Relaxed surfaces of Cu2HgGeTe2S2 (Fmm2)

Miller indices refer to the conventional cell with roughly a = 8.4 Å, b = 8.4 Å, c = 11.3 Å. A slab's termination, or an adsorbate's site, needn't be the most stable one. Unless it was free, the lattice is the bulk crystal's, which may come from another functional.

A (010) slab with GeHgS2Te6 beyond the crystal's formula (10 Cu, 6 Ge, 6 Hg, 12 S and 16 Te atoms), relaxed in r2SCAN:
50
Lattice="8.2828 0 0 0 11.2003 0 0 0 27.0371" pbc="T T F"
Te 3.26 7.597 6.654
Te 0.977 1.863 6.792
Te 3.345 3.193 6.761
Te 0.537 7.207 7.193
Cu 2.431 5.483 7.796
Hg 8.047 2.96 8.993
Hg 4.145 8.535 9.141
Ge 4.08 3.26 9.357
S 5.968 4.492 9.432
Ge 0.132 8.713 9.394
S 6.494 9.893 9.353
S 1.866 10.053 9.542
S 2.259 4.498 9.797
Te 4.194 1.276 11.11
Te 8.239 6.955 11.327
Cu 6.311 10.976 11.362
Te 0 1.442 11.453
Cu 6.169 5.418 11.5
Te 4.164 7.059 11.549
Cu 2.046 11.104 11.525
Cu 2.066 5.613 11.734
Hg 4.194 2.704 13.519
Ge 8.233 3.031 13.519
S 1.891 4.27 13.519
S 6.373 4.371 13.519
Hg 8.236 8.657 13.519
Ge 4.179 8.764 13.519
S 2.286 10.071 13.519
S 5.994 10.149 13.519
Cu 2.066 5.613 15.303
Cu 6.169 5.418 15.538
Te 4.164 7.059 15.488
Cu 2.046 11.104 15.512
Te 0 1.442 15.584
Te 8.239 6.955 15.71
Cu 6.311 10.976 15.675
Te 4.194 1.276 15.927
S 2.259 4.498 17.24
S 1.866 10.053 17.496
S 5.968 4.492 17.605
Ge 0.132 8.713 17.643
Ge 4.08 3.26 17.68
S 6.494 9.893 17.684
Hg 4.145 8.535 17.897
Hg 8.047 2.96 18.044
Cu 2.431 5.483 19.241
Te 0.537 7.207 19.845
Te 0.977 1.863 20.245
Te 3.345 3.193 20.276
Te 3.26 7.597 20.383

A (010) slab with Hg2Te4 beyond the crystal's formula (12 Cu, 6 Ge, 8 Hg, 12 S and 16 Te atoms), relaxed in r2SCAN:
54
Lattice="8.2828 0 0 0 11.2003 0 0 0 30.9119" pbc="T T F"
Hg 0 9.949 8.428
Te 0 1.446 8.593
Te 4.141 9.693 8.613
Te 4.141 1.751 9.07
Te 0 7.374 9.084
Cu 2.238 0.066 9.501
Cu 6.045 0.066 9.501
Hg 0 2.779 11.101
Hg 4.141 8.436 11.077
Ge 4.141 3.061 11.335
Ge 0 8.686 11.324
S 2.277 4.31 11.367
S 6.006 4.31 11.367
S 1.803 10.039 11.479
S 6.48 10.039 11.479
Te 4.141 1.286 13.239
Te 0 6.851 13.162
Cu 2.094 5.344 13.368
Cu 6.189 5.344 13.368
Te 4.141 6.911 13.395
Te 0 1.37 13.517
Cu 2.045 11.044 13.493
Cu 6.238 11.044 13.493
Hg 4.141 2.923 15.456
Ge 0 3.097 15.456
S 1.87 4.417 15.456
S 6.413 4.417 15.456
Hg 0 8.388 15.456
Ge 4.141 8.6 15.456
S 2.261 9.912 15.456
S 6.022 9.912 15.456
Te 0 1.37 17.395
Cu 2.045 11.044 17.419
Cu 6.238 11.044 17.419
Cu 2.094 5.344 17.544
Cu 6.189 5.344 17.544
Te 4.141 6.911 17.517
Te 4.141 1.286 17.673
Te 0 6.851 17.75
S 1.803 10.039 19.433
S 6.48 10.039 19.433
S 2.277 4.31 19.545
S 6.006 4.31 19.545
Ge 4.141 3.061 19.577
Ge 0 8.686 19.588
Hg 0 2.779 19.811
Hg 4.141 8.436 19.835
Cu 2.238 0.066 21.411
Cu 6.045 0.066 21.411
Te 4.141 1.751 21.841
Te 0 7.374 21.827
Te 0 1.446 22.319
Te 4.141 9.693 22.299
Hg 0 9.949 22.484

A (010) slab with Ge3HgS2Te6 beyond the crystal's formula (10 Cu, 8 Ge, 6 Hg, 12 S and 16 Te atoms), relaxed in r2SCAN:
52
Lattice="8.2828 0 0 0 11.2003 0 0 0 30.9119" pbc="T T F"
Te 0.267 2.208 8.324
Ge 6.35 3.522 8.615
Te 5.111 7.614 8.651
Te 7.888 7.41 9.079
Te 4.441 1.779 9.153
Cu 6.165 5.586 9.763
Hg 0.432 2.629 10.999
Hg 4.22 8.703 11.063
Ge 4.125 3.18 11.293
Ge 8.238 8.845 11.309
S 1.882 10.021 11.327
S 2.351 4.498 11.4
S 6.506 10.207 11.445
S 6.066 4.326 11.576
Te 4.127 1.36 13.183
Te 0.059 6.993 13.167
Cu 2.161 5.492 13.412
Te 4.174 7.095 13.424
Cu 2.061 11.014 13.377
Te 0.041 1.436 13.472
Cu 6.23 5.584 13.481
Cu 6.242 11.118 13.475
Hg 4.179 2.928 15.456
Ge 0.095 3.176 15.456
S 1.941 4.515 15.456
S 6.462 4.451 15.456
Hg 0.073 8.52 15.456
Ge 4.186 8.727 15.456
S 6.065 10.046 15.456
S 2.325 10.05 15.456
Te 0.041 1.436 17.44
Cu 6.23 5.584 17.431
Cu 6.242 11.118 17.436
Cu 2.161 5.492 17.499
Te 4.174 7.095 17.488
Cu 2.061 11.014 17.535
Te 4.127 1.36 17.729
Te 0.059 6.993 17.745
S 6.066 4.326 19.336
S 2.351 4.498 19.511
S 6.506 10.207 19.466
Ge 4.125 3.18 19.619
Ge 8.238 8.845 19.603
S 1.882 10.021 19.585
Hg 4.22 8.703 19.849
Hg 0.432 2.629 19.913
Cu 6.165 5.586 21.149
Te 4.441 1.779 21.759
Te 7.888 7.41 21.833
Ge 6.35 3.522 22.297
Te 5.111 7.614 22.261
Te 0.267 2.208 22.588

A (010) slab with GeHg3S2Te4 beyond the crystal's formula (10 Cu, 6 Ge, 8 Hg, 12 S and 14 Te atoms), relaxed in r2SCAN:
50
Lattice="8.2828 0 0 0 11.2003 0 0 0 30.9119" pbc="T T F"
Te 8.003 1.87 8.472
Hg 0.366 10.491 8.55
Te 0.334 7.831 8.841
Te 4.085 1.519 9.161
Cu 6.302 0.527 9.865
Hg 0.228 2.757 11.061
Ge 4.153 3.042 11.214
Ge 0.033 8.667 11.255
S 2.302 4.338 11.353
S 6.002 4.27 11.355
S 6.409 10.061 11.374
S 1.748 10.167 11.463
Hg 3.986 9.021 11.673
Te 0.004 6.848 13.118
Te 4.072 1.348 13.234
Cu 6.202 5.305 13.33
Cu 2.111 5.326 13.376
Te 4.162 6.892 13.436
Cu 6.134 11.044 13.443
Te 8.216 1.385 13.499
Cu 1.995 11.064 13.533
Hg 4.297 2.933 15.456
Ge 0.005 3.101 15.456
S 1.86 4.407 15.456
S 6.453 4.475 15.456
Hg 8.198 8.362 15.456
Ge 4.108 8.57 15.456
S 2.222 9.885 15.456
S 5.974 9.925 15.456
Te 8.216 1.385 17.413
Cu 1.995 11.064 17.379
Cu 2.111 5.326 17.536
Te 4.162 6.892 17.476
Cu 6.134 11.044 17.469
Cu 6.202 5.305 17.582
Te 4.072 1.348 17.678
Te 0.004 6.848 17.794
Hg 3.986 9.021 19.239
S 1.748 10.167 19.449
S 6.409 10.061 19.538
S 2.302 4.338 19.559
S 6.002 4.27 19.557
Ge 4.153 3.042 19.698
Ge 0.033 8.667 19.656
Hg 0.228 2.757 19.851
Cu 6.302 0.527 21.047
Te 4.085 1.519 21.751
Te 0.334 7.831 22.071
Te 8.003 1.87 22.44
Hg 0.366 10.491 22.362

A (010) slab with GeHgS2 beyond the crystal's formula (6 Cu, 4 Ge, 4 Hg, 8 S and 6 Te atoms), relaxed in r2SCAN:
28
Lattice="6.9651 0 0 -2.0402 6.6596 0 0 0 26.7489" pbc="T T F"
Ge 4.473 1.843 6.735
S 2.206 1.278 7.259
S 4.349 4.176 7.259
Hg -0.557 5.563 7.369
Te 5.779 0.877 8.959
Te 1.259 4.22 9.236
Cu 1.264 1.639 9.303
Cu 3.729 4.971 9.303
Hg 4.531 1.8 11.204
S 1.994 0.835 11.334
S 4.71 4.509 11.334
Ge -0.063 5.197 11.261
Te 1.297 4.192 13.243
Cu 1.287 1.624 13.374
Cu 3.749 4.954 13.374
Te 5.799 0.862 13.506
S 2.248 1.179 15.415
S 4.456 4.165 15.415
Ge 4.44 1.867 15.488
Hg 0.028 5.13 15.545
Cu 1.266 1.641 17.446
Cu 3.727 4.968 17.446
Te 5.762 0.89 17.513
Te 1.276 4.207 17.79
Hg 3.946 2.233 19.38
S 1.887 0.846 19.49
S 4.669 4.607 19.49
Ge -0.03 5.173 20.014

A (010) slab (6 Cu, 3 Ge, 3 Hg, 6 S and 6 Te atoms), relaxed in r2SCAN:
24
Lattice="6.9651 0 0 -2.0402 6.6596 0 0 0 26.7489" pbc="T T F"
Te 1.16 4.541 6.871
Cu 3.251 4.526 8.101
Ge 0.096 5.275 9.043
S 1.836 0.869 9.228
Hg 4.065 1.956 9.467
S 4.896 4.492 9.456
Te 1.354 4.236 11.084
Cu 1.334 1.647 11.313
Te 5.823 0.93 11.382
Cu 3.769 5.037 11.389
S 2.256 1.247 13.374
Ge 4.456 1.921 13.374
S 4.521 4.203 13.374
Hg 0.13 5.183 13.374
Te 5.823 0.93 15.367
Cu 1.334 1.647 15.436
Cu 3.769 5.037 15.36
Te 1.354 4.236 15.665
Hg 4.065 1.956 17.282
S 4.896 4.492 17.293
S 1.836 0.869 17.521
Ge 0.096 5.275 17.706
Cu 3.251 4.526 18.648
Te 1.16 4.541 19.878

A (001) slab with N added as an adsorbate (8 Cu, 4 Ge, 4 Hg, 1 N, 8 S and 8 Te atoms), relaxed in RPBE with the first 22 atoms held:
33
Lattice="6.0317 0 0 -0.0184 12.0635 0 0 0 25.7292" pbc="T T F"
Cu 3.016 0 7.119
Cu 3.007 6.032 7.119
Te 1.169 1.556 7.383
Te 4.854 4.476 7.383
Te 1.159 7.588 7.383
Te 4.845 10.507 7.383
Hg 3.011 3.016 9.005
Hg 3.002 9.048 9.005
Ge 0 0 9.209
Ge -0.009 6.032 9.209
S 4.686 1.343 10.564
S 1.336 4.688 10.564
S 4.677 7.375 10.564
S 1.327 10.72 10.564
Cu 3.016 0 11.615
Cu -0.005 3.016 11.615
Cu 3.007 6.032 11.615
Cu -0.014 9.048 11.615
Te 1.63 1.632 13.147
Te 4.393 4.399 13.147
Te 1.621 7.664 13.147
Te 4.383 10.431 13.147
Hg 0.048 11.983 14.813
Ge 3.14 2.85 14.94
Hg 5.755 6.214 14.918
Ge 2.945 9.113 14.933
N 1.741 3.617 16.026
Cu 0.181 2.599 16.19
S 1.712 5.237 16.347
S 1.704 10.44 16.34
S 4.354 1.539 16.36
S 4.244 7.912 16.382
Cu 5.974 9.203 16.413

A (001) slab with N added as an adsorbate (8 Cu, 4 Ge, 4 Hg, 1 N, 8 S and 8 Te atoms), relaxed in RPBE with the first 22 atoms held:
33
Lattice="6.0317 0 0 -0.0184 12.0635 0 0 0 25.7292" pbc="T T F"
Cu 3.016 0 7.119
Cu 3.007 6.032 7.119
Te 1.169 1.556 7.383
Te 4.854 4.476 7.383
Te 1.159 7.588 7.383
Te 4.845 10.507 7.383
Hg 3.011 3.016 9.005
Hg 3.002 9.048 9.005
Ge 0 0 9.209
Ge -0.009 6.032 9.209
S 4.686 1.343 10.564
S 1.336 4.688 10.564
S 4.677 7.375 10.564
S 1.327 10.72 10.564
Cu 3.016 0 11.615
Cu -0.005 3.016 11.615
Cu 3.007 6.032 11.615
Cu -0.014 9.048 11.615
Te 1.63 1.632 13.147
Te 4.393 4.399 13.147
Te 1.621 7.664 13.147
Te 4.383 10.431 13.147
Hg 5.519 6.513 14.602
Hg 5.691 0.179 14.813
Ge 2.88 9.168 14.959
N 2.103 2.148 15.052
Ge 3.541 3.263 15.465
S 1.663 10.5 16.29
Cu 0.912 3.101 16.392
S 4.238 7.924 16.371
Cu 5.961 9.228 16.401
S 5.085 1.944 16.568
S 2.462 4.614 16.848

A (113) slab with N added as an adsorbate (6 Cu, 3 Ge, 3 Hg, 1 N, 6 S and 6 Te atoms), relaxed in RPBE with the first 15 atoms held:
25
Lattice="6.0317 0 0 3.0021 10.7119 0 0 0 23.1705" pbc="T T F"
Te 0.873 0.808 5.994
S 1.602 4.952 6.572
Cu 6.309 3.126 6.917
Hg 6.689 7.379 7.21
Te 7.78 10.065 7.357
Cu 2.753 1.049 7.773
S 4.258 2.878 7.987
Ge 3.046 4.798 8.339
Te 4.402 7.01 9.109
Cu 3.016 9.209 9.53
S 1.684 0.194 9.698
Hg 6.041 2.441 10.119
Te 1.639 4.673 10.59
Cu 6.036 6.662 11.144
S 7.377 8.637 11.136
Ge 5.974 10.445 11.577
Te 4.372 1.887 12.357
Cu 2.764 3.941 12.881
N 5.602 5.841 12.87
Hg 2.879 7.934 13.407
S 4.154 5.621 13.643
Cu 0.492 1.655 13.757
Te 4.691 10.101 13.904
Ge 7.004 5.676 14.199
S 1.42 3.46 14.677

A (113) slab with N added as an adsorbate (6 Cu, 3 Ge, 3 Hg, 1 N, 6 S and 6 Te atoms), relaxed in RPBE with the first 15 atoms held:
25
Lattice="6.0317 0 0 3.0021 10.7119 0 0 0 23.1705" pbc="T T F"
S 1.6 3.723 6.205
Te 4.719 10.144 6.746
Cu 0.672 1.787 6.913
Ge 6.941 5.783 6.89
Hg 2.772 8.04 7.147
S 4.787 5.866 7.713
Cu 3.13 4.166 7.913
Te 4.467 1.908 8.264
Ge 6.032 10.497 9.109
Cu 6.036 6.662 9.526
S 7.377 8.637 9.534
Te 1.639 4.673 10.08
Hg 6.041 2.441 10.551
S 1.684 0.194 10.973
Cu 3.016 9.209 11.141
Te 4.834 7.359 11.801
Ge 2.978 4.558 12.523
S 4.197 2.569 12.633
Cu 2.772 0.739 12.94
N 3.886 6.072 13.011
Te 7.868 9.768 13.439
Cu 6.089 2.858 13.836
Hg 7.603 7.03 14.033
S 1.53 4.469 14.317
Te 0.9 0.594 14.728

A (113) slab with N added as an adsorbate (6 Cu, 3 Ge, 3 Hg, 1 N, 6 S and 6 Te atoms), relaxed in RPBE with the first 15 atoms held:
25
Lattice="6.0317 0 0 3.0021 10.7119 0 0 0 23.1705" pbc="T T F"
Te 0.873 0.808 5.994
S 1.602 4.952 6.572
Cu 6.309 3.126 6.917
Hg 6.689 7.379 7.21
Te 7.78 10.065 7.357
Cu 2.753 1.049 7.773
S 4.258 2.878 7.987
Ge 3.046 4.798 8.339
Te 4.402 7.01 9.109
Cu 3.016 9.209 9.53
S 1.684 0.194 9.698
Hg 6.041 2.441 10.119
Te 1.639 4.673 10.59
Cu 6.036 6.662 11.144
S 7.377 8.637 11.136
Ge 6.006 10.4 11.563
Te 4.441 1.863 12.366
Cu 3.173 4.133 12.762
S 4.754 5.834 12.919
Cu 0.641 1.798 13.719
Te 4.809 10.217 14.007
Ge 6.693 5.747 14.079
Hg 2.858 8.317 14.252
S 1.597 3.709 14.423
N 7.171 7.293 14.767

A (135) slab (14 Cu, 7 Ge, 7 Hg, 14 S and 14 Te atoms), relaxed in r2SCAN+rVV10 with the first 20 atoms held:
56
Lattice="10.8004 0 0 2.9217 10.3611 0 0 0 26.032" pbc="T T F"
Cu 9.396 0.626 11.169
Te 3.191 4.857 11.204
Hg 11.453 3.81 11.317
S 5.104 8.245 11.457
Cu 3.083 7.28 12.018
Ge 2.183 0.076 12.113
Te 4.546 1.099 12.222
S 6.835 4.148 12.395
Cu 4.65 3.572 12.866
Te 9.245 7.804 12.901
Hg 6.707 6.757 13.014
S 8.237 0.83 13.154
Cu 9.138 10.226 13.715
Ge 8.237 3.023 13.81
Te 10.6 4.046 13.919
S 2.089 7.095 14.092
Te 1.578 0.389 14.599
Cu 10.704 6.519 14.564
Hg 12.761 9.704 14.712
S 3.491 3.777 14.852
Te 10.221 2.265 7.52
S 2.206 5.303 7.517
Te 4.926 9.372 7.507
Hg 2.968 7.646 8.055
S 3.642 2.147 8.2
Cu 11.158 4.423 8.42
Te 6.157 5.48 8.484
Cu 1.545 1.313 8.632
Ge 3.829 4.315 8.732
S 8.327 8.547 9.045
Cu 6.098 7.957 9.34
Te 8.122 1.984 9.397
Hg 5.419 0.741 9.497
S 9.712 5.319 9.878
Cu 7.637 4.368 10.248
Ge 9.818 7.546 10.381
Te 12.231 8.529 10.39
S 0.752 1.189 10.802
Cu 1.465 2.799 15.435
Ge 3.515 5.944 15.497
Te 5.844 7.078 15.605
S 8.266 10.065 15.799
Cu 7.697 5.623 16.346
Cu 6.093 9.573 16.251
Te 7.526 3.162 16.396
S 9.513 6.824 16.509
Hg 4.874 2.229 16.714
Cu 9.545 1.822 17.212
Te 11.888 9.763 17.39
S 11.417 2.904 17.564
Hg 11.44 5.915 17.597
Ge 9.213 9.007 17.644
Ge 2.476 1.615 17.722
Cu 3.309 8.673 17.98
Te 3.222 6.122 18.138
S 5.143 9.858 18.31
